Relaxed structures from a DFT study of Ti(CH3)2Cp adsorbed on Si-terminated C54-TiSi2(111)

They can include metastable forms and reference structures, such as a clean host or a free molecule. Learned potentials proposed many of the starting structures, and made any amorphous part.

A slab (C7H11Si48Ti25), relaxed in rev-vdW-DF2 with the first 30 atoms held:
91
Lattice="11.8869 0 0 -3.2621 11.4608 0 0 0 25" pbc="T T F"
Si 0.07 2.651 6
Si 6.014 2.651 6
Si 2.945 6.471 6
Si 8.889 6.471 6
Si -0.123 10.292 6
Si 5.82 10.292 6
Si 3.042 1.896 6.934
Si 8.986 1.896 6.934
Si -0.026 5.716 6.934
Si 5.917 5.716 6.934
Si 2.849 9.536 6.934
Si 8.792 9.536 6.934
Ti 5.072 0.384 7.256
Ti 11.016 0.384 7.256
Ti 2.004 4.204 7.256
Ti 7.947 4.204 7.256
Ti -1.065 8.024 7.256
Ti 4.879 8.024 7.256
Ti -0.968 3.448 8.19
Ti 4.975 3.448 8.19
Ti 1.907 7.269 8.19
Ti 7.85 7.269 8.19
Ti -1.162 11.089 8.19
Ti 4.782 11.089 8.19
Si 1.062 1.936 8.512
Si 7.005 1.936 8.512
Si 3.937 5.757 8.512
Si 9.88 5.757 8.512
Si 0.868 9.577 8.512
Si 6.812 9.577 8.512
Si 9.929 1.205 9.434
Si -2.16 8.86 9.431
Si 4.004 1.217 9.46
Si 0.926 5.044 9.469
Si 6.88 5.035 9.461
Si 3.805 8.84 9.462
Si 8.862 3.456 9.711
Si 5.803 7.275 9.716
Si 2.724 11.081 9.73
Si 8.666 11.106 9.697
Si 2.908 3.466 9.768
Si -0.181 7.285 9.754
Si 5.909 2.717 10.549
Si 2.842 6.51 10.472
Si -0.255 10.312 10.519
Si 5.677 10.339 10.55
Si -0.054 2.707 10.559
Si 8.79 6.568 10.612
Ti 1.997 1.173 11.139
Ti 7.943 1.19 11.121
Ti -1.068 5.007 11.07
Ti 1.8 8.811 11.149
Ti 7.722 8.85 11.077
Ti 4.884 5.021 11.165
Ti 10.841 0.372 11.853
Ti 4.972 0.459 11.889
Ti 7.84 4.226 11.892
Ti 4.805 8.085 11.882
Ti -1.241 8.095 11.955
Ti 1.768 4.231 12.061
Si 3.829 2.741 12.208
Si 9.882 2.734 12.19
Si -2.328 10.377 12.223
Si 6.828 6.571 12.255
Si 3.634 10.375 12.251
Si 0.627 6.53 12.537
Si 3.028 6.537 12.782
Si 0.308 2.248 12.922
Si 6.159 2.605 12.917
Si 5.969 10.22 12.928
Si -0.004 10.347 12.857
Si 9.214 6.178 12.963
H 2.402 4.159 13.994
Ti -0.786 4.263 14.097
H -0.783 8.009 14.23
C 0.045 7.262 14.26
C 1.455 4.322 14.602
H 0.917 7.774 14.698
H 9.3 1.811 14.905
H 8.071 4.201 15.038
H -0.316 6.508 14.983
H 1.667 5.263 15.14
C 9.711 2.716 15.348
H 1.554 3.487 15.312
C 9.063 3.974 15.422
C 10.981 2.84 15.968
H -0.182 2.039 16.099
C 9.926 4.878 16.094
H 9.703 5.92 16.314
C -0.774 4.181 16.436
H 0.075 4.589 16.978

A slab (C7H11Si48Ti25, net moment 0.8 μB), relaxed in rev-vdW-DF2 with the first 30 atoms held:
91
Lattice="11.8869 0 0 -3.2621 11.4608 0 0 0 25" pbc="T T F"
Si 0.07 2.651 6
Si 6.014 2.651 6
Si 2.945 6.471 6
Si 8.889 6.471 6
Si -0.123 10.292 6
Si 5.82 10.292 6
Si 3.042 1.896 6.934
Si 8.986 1.896 6.934
Si -0.026 5.716 6.934
Si 5.917 5.716 6.934
Si 2.849 9.536 6.934
Si 8.792 9.536 6.934
Ti 5.072 0.384 7.256
Ti 11.016 0.384 7.256
Ti 2.004 4.204 7.256
Ti 7.947 4.204 7.256
Ti -1.065 8.024 7.256
Ti 4.879 8.024 7.256
Ti -0.968 3.448 8.19
Ti 4.975 3.448 8.19
Ti 1.907 7.269 8.19
Ti 7.85 7.269 8.19
Ti -1.162 11.089 8.19
Ti 4.782 11.089 8.19
Si 1.062 1.936 8.512
Si 7.005 1.936 8.512
Si 3.937 5.757 8.512
Si 9.88 5.757 8.512
Si 0.868 9.577 8.512
Si 6.812 9.577 8.512
Si 3.973 1.209 9.465
Si 9.936 1.215 9.458
Si 0.934 5.02 9.462
Si 6.861 5.022 9.461
Si -2.153 8.868 9.452
Si 3.804 8.852 9.457
Si 8.863 3.451 9.747
Si -0.151 7.249 9.698
Si 5.799 7.268 9.736
Si 2.731 11.094 9.732
Si 2.93 3.462 9.751
Si 8.677 11.102 9.751
Si 5.886 2.7 10.539
Si 2.834 6.522 10.534
Si -0.234 10.314 10.509
Si 5.7 10.347 10.524
Si -0.029 2.683 10.553
Si 8.762 6.523 10.556
Ti 7.937 1.182 11.128
Ti -1.085 4.986 11.111
Ti 1.801 8.825 11.134
Ti 7.742 8.842 11.124
Ti 1.984 1.113 11.215
Ti 4.871 5.013 11.152
Ti -1.168 8.113 11.816
Ti 4.911 0.444 11.869
Ti 10.873 0.446 11.89
Ti 1.859 4.275 11.906
Ti 7.819 4.302 11.915
Ti 4.724 8.098 11.888
Si 3.789 2.734 12.288
Si 9.743 2.748 12.277
Si 0.689 6.57 12.278
Si 6.702 6.614 12.288
Si 3.583 10.392 12.277
Si -2.468 10.199 12.778
Si 0.195 2.609 12.918
Si 6.146 2.622 12.892
Si 3.04 6.448 12.895
Si 9.039 6.547 12.92
Si 5.916 10.27 12.871
Si 0.057 10.161 12.966
Ti -1.22 8.217 14.514
H 0.304 5.47 14.7
C -2.866 10.134 14.722
H 7.928 10.269 14.763
C 0.248 10.375 14.904
H 0.009 11.436 15.084
H 1.303 10.191 15.156
H 9.578 5.311 15.282
C -0.244 6.171 15.325
H -2.402 10.955 15.286
H 9.114 9.197 15.353
C -1.63 6.087 15.63
H -0.365 9.836 15.663
C 0.298 7.277 16.03
H 1.337 7.6 16.01
C -1.946 7.125 16.542
C -0.758 7.856 16.799
H 8.96 7.32 16.971
H -0.668 8.7 17.48

A slab (C7H11Si48Ti25), relaxed in rev-vdW-DF2 with the first 30 atoms held:
91
Lattice="11.8869 0 0 -3.2621 11.4608 0 0 0 25" pbc="T T F"
Si 0.07 2.651 6
Si 6.014 2.651 6
Si 2.945 6.471 6
Si 8.889 6.471 6
Si -0.123 10.292 6
Si 5.82 10.292 6
Si 3.042 1.896 6.934
Si 8.986 1.896 6.934
Si -0.026 5.716 6.934
Si 5.917 5.716 6.934
Si 2.849 9.536 6.934
Si 8.792 9.536 6.934
Ti 5.072 0.384 7.256
Ti 11.016 0.384 7.256
Ti 2.004 4.204 7.256
Ti 7.947 4.204 7.256
Ti -1.065 8.024 7.256
Ti 4.879 8.024 7.256
Ti -0.968 3.448 8.19
Ti 4.975 3.448 8.19
Ti 1.907 7.269 8.19
Ti 7.85 7.269 8.19
Ti -1.162 11.089 8.19
Ti 4.782 11.089 8.19
Si 1.062 1.936 8.512
Si 7.005 1.936 8.512
Si 3.937 5.757 8.512
Si 9.88 5.757 8.512
Si 0.868 9.577 8.512
Si 6.812 9.577 8.512
Si 9.935 1.207 9.437
Si 4.008 1.214 9.459
Si 0.92 5.024 9.456
Si 6.873 5.029 9.465
Si -2.129 8.849 9.454
Si 3.797 8.838 9.461
Si 2.907 3.453 9.745
Si 8.875 3.456 9.726
Si -0.139 7.277 9.735
Si 5.796 7.276 9.742
Si 2.737 11.085 9.732
Si 8.671 11.079 9.706
Si 5.898 2.696 10.531
Si 2.816 6.513 10.546
Si 8.778 6.526 10.537
Si -0.224 10.341 10.53
Si -0.074 2.7 10.605
Si 5.694 10.344 10.589
Ti 1.991 1.174 11.099
Ti 7.946 1.197 11.127
Ti -1.086 5.014 11.088
Ti 4.87 4.995 11.142
Ti 1.805 8.824 11.145
Ti 7.745 8.815 11.104
Ti 10.87 0.429 11.831
Ti 4.957 0.45 11.894
Ti 1.776 4.187 11.943
Ti 7.86 4.255 11.897
Ti -1.2 8.104 11.894
Ti 4.747 8.077 11.929
Si 3.794 2.739 12.259
Si 9.925 2.769 12.263
Si 0.736 6.551 12.268
Si 6.703 6.551 12.251
Si -2.364 10.398 12.275
Si 3.689 10.409 12.257
Si 6.118 2.673 12.882
Si 3.068 6.375 12.9
Si 9.037 6.444 12.901
Si -0.019 10.289 12.891
Si 6.061 10.171 12.969
Si 0.38 2.215 13.168
H 8.098 1.7 14.427
Ti 10.789 0.28 14.674
H 2.055 1.517 14.746
H -2.522 9.703 14.848
C 0.988 1.692 14.969
C 8.742 1.335 15.223
H 0.712 0.753 15.523
H 7.805 9.16 15.508
C 8.52 10.001 15.493
H 4.731 10.71 15.541
H 10.065 3.088 15.619
H 0.906 2.523 15.683
C 8.7 0.034 15.797
C 9.779 2.063 15.852
H 8.91 10.127 16.516
C 10.371 1.215 16.83
C 6.443 11.428 16.796
H 6.67 10.566 17.414
H 11.208 1.471 17.476

A slab (C7H11Si48Ti25), relaxed in rev-vdW-DF2 with the first 30 atoms held:
91
Lattice="11.8869 0 0 -3.2621 11.4608 0 0 0 25" pbc="T T F"
Si 0.07 2.651 6
Si 6.014 2.651 6
Si 2.945 6.471 6
Si 8.889 6.471 6
Si -0.123 10.292 6
Si 5.82 10.292 6
Si 3.042 1.896 6.934
Si 8.986 1.896 6.934
Si -0.026 5.716 6.934
Si 5.917 5.716 6.934
Si 2.849 9.536 6.934
Si 8.792 9.536 6.934
Ti 5.072 0.384 7.256
Ti 11.016 0.384 7.256
Ti 2.004 4.204 7.256
Ti 7.947 4.204 7.256
Ti -1.065 8.024 7.256
Ti 4.879 8.024 7.256
Ti -0.968 3.448 8.19
Ti 4.975 3.448 8.19
Ti 1.907 7.269 8.19
Ti 7.85 7.269 8.19
Ti -1.162 11.089 8.19
Ti 4.782 11.089 8.19
Si 1.062 1.936 8.512
Si 7.005 1.936 8.512
Si 3.937 5.757 8.512
Si 9.88 5.757 8.512
Si 0.868 9.577 8.512
Si 6.812 9.577 8.512
Si -2.146 8.848 9.437
Si 3.989 1.204 9.457
Si 9.941 1.209 9.465
Si 0.939 5.029 9.455
Si 6.866 5.018 9.461
Si 3.815 8.854 9.459
Si 2.929 3.457 9.735
Si 8.864 3.456 9.743
Si -0.147 7.258 9.706
Si 5.806 7.264 9.732
Si 2.714 11.093 9.745
Si 8.681 11.097 9.725
Si -0.039 2.705 10.537
Si 5.884 2.692 10.546
Si 2.844 6.52 10.531
Si 5.704 10.336 10.53
Si 8.763 6.524 10.59
Si -0.267 10.341 10.604
Ti 1.983 1.194 11.089
Ti 7.938 1.174 11.142
Ti -1.073 4.994 11.104
Ti 4.874 5.004 11.145
Ti 1.797 8.814 11.1
Ti 7.752 8.837 11.127
Ti -1.21 8.069 11.831
Ti 4.844 0.368 11.941
Ti 10.928 0.435 11.897
Ti 1.869 4.284 11.895
Ti 7.816 4.258 11.93
Ti 4.764 8.091 11.894
Si 3.804 2.731 12.268
Si 9.771 2.73 12.252
Si 0.705 6.577 12.276
Si 6.759 6.59 12.259
Si -2.157 10.409 12.261
Si 3.598 10.378 12.26
Si 0.219 2.623 12.902
Si 6.137 2.555 12.9
Si 3.049 6.47 12.892
Si 5.921 10.318 12.882
Si 9.132 6.35 12.972
Si 0.184 9.859 13.165
H 7.855 9.257 14.411
Ti -1.298 7.932 14.677
H 1.852 9.171 14.754
H 0.536 5.895 14.851
C 0.785 9.35 14.971
C 8.515 8.936 15.212
H -1.015 5.36 15.538
C -0.3 6.199 15.505
H 0.506 8.418 15.535
H 7.838 6.836 15.595
H -2.103 10.743 15.55
H 0.702 10.19 15.675
C 8.519 7.653 15.825
C -2.354 9.716 15.812
H 0.105 6.334 16.521
C 9.532 7.648 16.818
C -1.729 8.917 16.809
H -0.9 9.22 17.444
H 9.79 6.813 17.461

A slab (C7H11Si48Ti25), relaxed in rev-vdW-DF2 with the first 30 atoms held:
91
Lattice="11.8869 0 0 -3.2621 11.4608 0 0 0 25" pbc="T T F"
Si 0.07 2.651 6
Si 6.014 2.651 6
Si 2.945 6.471 6
Si 8.889 6.471 6
Si -0.123 10.292 6
Si 5.82 10.292 6
Si 3.042 1.896 6.934
Si 8.986 1.896 6.934
Si -0.026 5.716 6.934
Si 5.917 5.716 6.934
Si 2.849 9.536 6.934
Si 8.792 9.536 6.934
Ti 5.072 0.384 7.256
Ti 11.016 0.384 7.256
Ti 2.004 4.204 7.256
Ti 7.947 4.204 7.256
Ti -1.065 8.024 7.256
Ti 4.879 8.024 7.256
Ti -0.968 3.448 8.19
Ti 4.975 3.448 8.19
Ti 1.907 7.269 8.19
Ti 7.85 7.269 8.19
Ti -1.162 11.089 8.19
Ti 4.782 11.089 8.19
Si 1.062 1.936 8.512
Si 7.005 1.936 8.512
Si 3.937 5.757 8.512
Si 9.88 5.757 8.512
Si 0.868 9.577 8.512
Si 6.812 9.577 8.512
Si 0.909 5.046 9.444
Si 3.985 1.227 9.466
Si 9.94 1.21 9.451
Si 6.862 5.024 9.465
Si -2.148 8.846 9.455
Si 3.808 8.845 9.453
Si 2.905 3.465 9.733
Si 8.865 3.455 9.737
Si -0.154 7.284 9.743
Si 5.8 7.276 9.737
Si 2.723 11.081 9.706
Si 8.674 11.091 9.729
Si -0.054 2.702 10.531
Si 5.906 2.679 10.529
Si 2.832 6.507 10.531
Si 8.765 6.522 10.544
Si 5.711 10.339 10.532
Si -0.248 10.353 10.566
Ti 1.992 1.207 11.147
Ti 7.942 1.171 11.104
Ti -1.079 5.003 11.123
Ti 1.793 8.813 11.099
Ti 7.745 8.829 11.134
Ti 4.859 4.976 11.167
Ti 4.927 0.456 11.841
Ti 10.874 0.45 11.89
Ti 1.837 4.282 11.869
Ti 7.803 4.267 11.902
Ti -1.198 8.115 11.921
Ti 4.741 8.089 11.895
Si -2.286 10.414 12.239
Si 3.595 10.383 12.207
Si 9.738 2.742 12.273
Si 0.722 6.57 12.27
Si 6.683 6.565 12.27
Si 3.702 2.705 12.677
Si 6.188 2.541 12.879
Si 0.19 2.618 12.883
Si 9.035 6.433 12.901
Si 3.058 6.457 12.883
Si 0.087 10.254 12.94
Si 5.935 10.25 12.891
H 1.705 1.001 14.497
Ti 4.481 0.883 14.569
C 3.561 3.201 14.603
H 4.132 4.137 14.69
H 7.53 0.385 14.764
H 2.498 3.393 14.821
H 2.696 9.67 15.063
C 2.403 0.554 15.223
C 6.649 0.314 15.398
H -1.183 10.977 15.403
H 3.903 2.597 15.488
C 2.559 10.63 15.557
H 2.294 1.094 16.181
C 6.136 1.346 16.221
H 6.547 2.35 16.314
C 1.535 10.957 16.483
H 0.738 10.297 16.813
C 4.987 0.842 16.889
H 4.359 1.39 17.588
